Relaxed surfaces of Mg4ZnSe5 (Cmc21)

Miller indices refer to the conventional cell with roughly a = 4.2 Å, b = 36.0 Å, c = 6.7 Å. A slab's termination, or an adsorbate's site, needn't be the most stable one. Unless it was free, the lattice is the bulk crystal's, which may come from another functional.

A (010) slab (8 Mg, 10 Se and 2 Zn atoms), relaxed in r2SCAN with the first 8 atoms held:
20
Lattice="4.1701 0 0 0 6.771 0 0 0 30.1177" pbc="T T F"
Mg 0 3.401 12.109
Se 0 0.823 12.192
Se 0 4.299 14.515
Zn 0 6.767 14.51
Se 2.085 0.804 15.623
Mg 2.085 3.398 15.708
Se 2.085 4.195 18.149
Mg 2.085 6.765 18.074
Se 0 4.027 7.025
Mg 0 6.353 7.761
Mg 2.085 3.381 8.314
Se 2.085 0.769 8.533
Se 2.085 4.168 10.827
Mg 2.085 6.727 10.996
Se 0 0.777 19.343
Mg 0 3.343 19.344
Mg 0 0.018 21.849
Se 0 4.127 21.825
Zn 2.085 2.945 22.365
Se 2.085 0.748 23.102

A (150) slab (24 Mg, 30 Se and 6 Zn atoms), relaxed in r2SCAN:
60
Lattice="6.771 0 0 0 20.9021 0 0 0 22.8449" pbc="T T F"
Se 0.74 2.101 6.996
Se 0.74 6.351 7.012
Se 0.759 14.624 6.998
Se 0.918 18.794 7.016
Se 0.751 10.35 7.09
Mg 3.086 2.029 7.682
Mg 3.09 6.3 7.721
Mg 3.113 10.423 7.755
Mg 3.083 14.696 7.764
Zn 3.061 18.775 7.897
Mg 0.087 4.22 8.246
Mg 0.121 20.881 8.241
Zn 0.148 8.325 8.289
Mg 0.099 12.518 8.263
Mg 0.13 16.726 8.27
Se 4.244 4.154 8.42
Se 4.266 20.806 8.424
Se 4.368 8.349 8.452
Se 4.259 12.57 8.457
Se 4.276 16.794 8.569
Se 0.901 0.017 10.749
Se 0.9 4.251 10.745
Se 0.902 8.262 10.72
Se 0.905 12.532 10.756
Se 1 16.722 10.751
Mg 3.485 4.182 10.903
Mg 3.498 8.333 10.892
Mg 3.48 12.585 10.937
Mg 3.477 20.847 10.904
Zn 3.467 16.723 10.952
Mg 0.092 2.135 11.941
Zn 0.081 6.258 11.893
Mg 0.094 10.397 11.908
Mg 0.099 18.8 11.942
Mg 0.113 14.649 11.953
Se 4.286 2.063 12.095
Se 4.386 6.26 12.094
Se 4.291 10.45 12.089
Se 4.287 14.72 12.125
Se 4.285 18.731 12.099
Se 0.89 6.188 14.276
Se 0.88 2.176 14.421
Se 0.873 10.412 14.388
Se 0.983 14.633 14.393
Se 0.858 18.827 14.425
Mg 3.507 2.101 14.604
Mg 3.516 6.256 14.575
Mg 3.484 10.464 14.582
Zn 3.534 14.657 14.556
Mg 3.472 18.762 14.599
Zn 6.446 4.207 14.948
Mg 6.468 8.286 15.081
Mg 6.498 12.559 15.09
Mg 6.476 16.682 15.124
Mg 6.471 0.051 15.163
Se 4.303 4.188 15.829
Se 4.145 8.358 15.847
Se 4.137 12.632 15.755
Se 4.126 16.631 15.833
Se 4.125 20.881 15.849

A (010) slab (8 Mg, 10 Se and 2 Zn atoms), relaxed in r2SCAN:
20
Lattice="4.1701 0 0 0 6.771 0 0 0 30.0936" pbc="T T F"
Se 0 4.131 7.002
Mg 0 6.43 7.818
Mg 2.085 3.481 8.283
Se 2.085 0.872 8.545
Se 2.085 4.34 10.773
Zn 2.085 0.032 10.883
Se 0 0.859 11.968
Mg 0 3.463 11.982
Mg 0 0.038 14.418
Se 0 4.24 14.435
Se 2.085 0.855 15.659
Mg 2.085 3.424 15.676
Mg 2.085 0.077 18.111
Se 2.085 4.244 18.125
Zn 0 3.418 19.211
Se 0 0.954 19.32
Se 0 4.258 21.549
Mg 0 0.095 21.811
Mg 2.085 3.044 22.275
Se 2.085 0.745 23.091

A (100) slab (40 Mg, 50 Se and 10 Zn atoms), relaxed in r2SCAN:
100
Lattice="6.771 0 0 0 36.2333 0 0 0 22.6601" pbc="T T F"
Se 0.785 2.437 7.017
Se 4.338 4.975 7.044
Se 0.803 9.546 6.987
Se 0.798 16.808 6.985
Se 4.184 19.425 6.985
Se 4.188 26.688 6.987
Se 0.952 31.259 7.044
Se 4.17 33.796 7.017
Se 4.197 12.29 7.104
Se 0.812 23.944 7.104
Mg 3.19 17.208 7.521
Mg 6.576 19.025 7.521
Mg 3.191 2.824 7.556
Mg 3.157 10.074 7.566
Mg 6.584 11.752 7.577
Mg 3.199 24.481 7.577
Mg 6.542 26.159 7.566
Mg 6.576 33.409 7.556
Zn 6.543 4.458 7.719
Zn 3.157 31.775 7.719
Se 4.242 1.2 9.206
Mg 0.065 1.264 9.161
Mg 3.502 6.049 9.19
Mg 0.088 8.428 9.158
Se 4.264 8.508 9.228
Se 0.986 13.275 9.229
Zn 3.487 13.283 9.207
Se 4.261 15.642 9.221
Mg 0.091 15.699 9.157
Mg 3.477 20.534 9.157
Se 0.876 20.591 9.221
Zn 0.101 22.951 9.207
Se 4.372 22.958 9.229
Se 0.879 27.725 9.228
Mg 3.473 27.805 9.158
Mg 0.116 30.184 9.19
Se 0.857 35.033 9.206
Mg 3.451 34.969 9.161
Se 0.884 5.95 9.291
Se 4.269 30.284 9.291
Mg 3.461 2.418 11.33
Se 0.864 2.466 11.33
Zn 0.062 4.816 11.33
Se 4.352 4.846 11.33
Se 0.869 9.641 11.33
Mg 3.456 9.731 11.33
Mg 0.098 12.113 11.33
Se 4.263 12.196 11.33
Se 0.861 16.911 11.33
Mg 3.448 16.861 11.33
Se 4.247 19.323 11.33
Mg 0.063 19.372 11.33
Se 0.877 24.037 11.33
Mg 3.483 24.12 11.33
Mg 0.071 26.502 11.33
Se 4.255 26.593 11.33
Se 0.966 31.388 11.33
Zn 3.448 31.417 11.33
Mg 0.076 33.815 11.33
Se 4.249 33.768 11.33
Se 0.884 5.95 13.369
Se 4.264 8.508 13.432
Se 0.986 13.275 13.431
Se 4.261 15.642 13.439
Se 0.876 20.591 13.439
Se 4.372 22.958 13.431
Se 0.879 27.725 13.432
Se 4.269 30.284 13.369
Se 4.242 1.2 13.454
Mg 0.065 1.264 13.499
Mg 3.502 6.049 13.47
Mg 0.088 8.428 13.502
Zn 3.487 13.283 13.453
Mg 0.091 15.699 13.503
Mg 3.477 20.534 13.503
Zn 0.101 22.951 13.453
Mg 3.473 27.805 13.502
Mg 0.116 30.184 13.47
Se 0.857 35.033 13.454
Mg 3.451 34.969 13.499
Zn 6.543 4.458 14.942
Zn 3.157 31.775 14.942
Mg 3.191 2.824 15.104
Mg 3.157 10.074 15.094
Mg 6.584 11.752 15.083
Mg 3.19 17.208 15.139
Mg 6.576 19.025 15.139
Mg 3.199 24.481 15.083
Mg 6.542 26.159 15.094
Mg 6.576 33.409 15.104
Se 0.785 2.437 15.643
Se 4.338 4.975 15.616
Se 4.197 12.29 15.556
Se 0.812 23.944 15.556
Se 0.952 31.259 15.616
Se 4.17 33.796 15.643
Se 0.803 9.546 15.673
Se 0.798 16.808 15.675
Se 4.184 19.425 15.675
Se 4.188 26.688 15.673

A (110) slab (24 Mg, 30 Se and 6 Zn atoms), relaxed in r2SCAN:
60
Lattice="6.771 0 0 0 18.2362 0 0 0 26.1917" pbc="T T F"
Se 0.768 2.922 7.006
Se 4.334 5.431 7.335
Mg 3.155 3.255 7.626
Se 0.789 10.011 7.785
Zn 6.535 4.829 7.97
Se 4.18 12.702 8.254
Mg 3.135 10.449 8.473
Se 0.772 17.203 8.59
Mg 6.569 12.116 8.672
Mg 0.104 1.392 8.946
Se 4.251 1.449 9.064
Mg 3.136 17.418 9.22
Mg 3.487 6.279 9.568
Se 0.875 6.151 9.696
Mg 0.066 8.62 9.785
Se 4.249 8.709 9.947
Se 0.958 13.449 10.495
Zn 3.453 13.433 10.451
Mg 0.069 15.885 10.627
Se 4.249 15.768 10.772
Se 0.879 2.467 11.221
Mg 3.467 2.425 11.344
Se 4.367 4.821 11.528
Zn 0.072 4.773 11.606
Se 0.867 9.601 12.062
Mg 3.445 9.648 12.211
Se 4.253 12.103 12.422
Mg 0.083 12.027 12.453
Se 0.87 16.822 12.918
Mg 3.447 16.738 13.021
Mg 0.061 1.021 13.171
Se 4.256 0.937 13.274
Mg 3.468 5.732 13.738
Se 0.867 5.656 13.77
Mg 0.06 8.112 13.98
Se 4.253 8.158 14.13
Zn 3.458 12.986 14.586
Se 0.981 12.939 14.664
Mg 0.082 15.334 14.848
Se 4.265 15.293 14.97
Se 0.863 1.992 15.419
Mg 3.454 1.874 15.565
Zn 0.068 4.327 15.741
Se 4.343 4.311 15.697
Se 0.863 9.05 16.244
Mg 3.452 9.14 16.407
Se 4.261 11.608 16.496
Mg 0.102 11.48 16.623
Mg 6.522 0.341 16.972
Se 0.866 16.31 17.128
Mg 3.489 16.367 17.246
Mg 3.183 5.644 17.52
Se 4.158 0.556 17.602
Mg 6.52 7.311 17.719
Se 0.794 5.057 17.937
Zn 3.149 12.931 18.222
Se 4.175 7.749 18.407
Mg 6.54 14.505 18.566
Se 0.949 12.328 18.857
Se 4.153 14.837 19.186
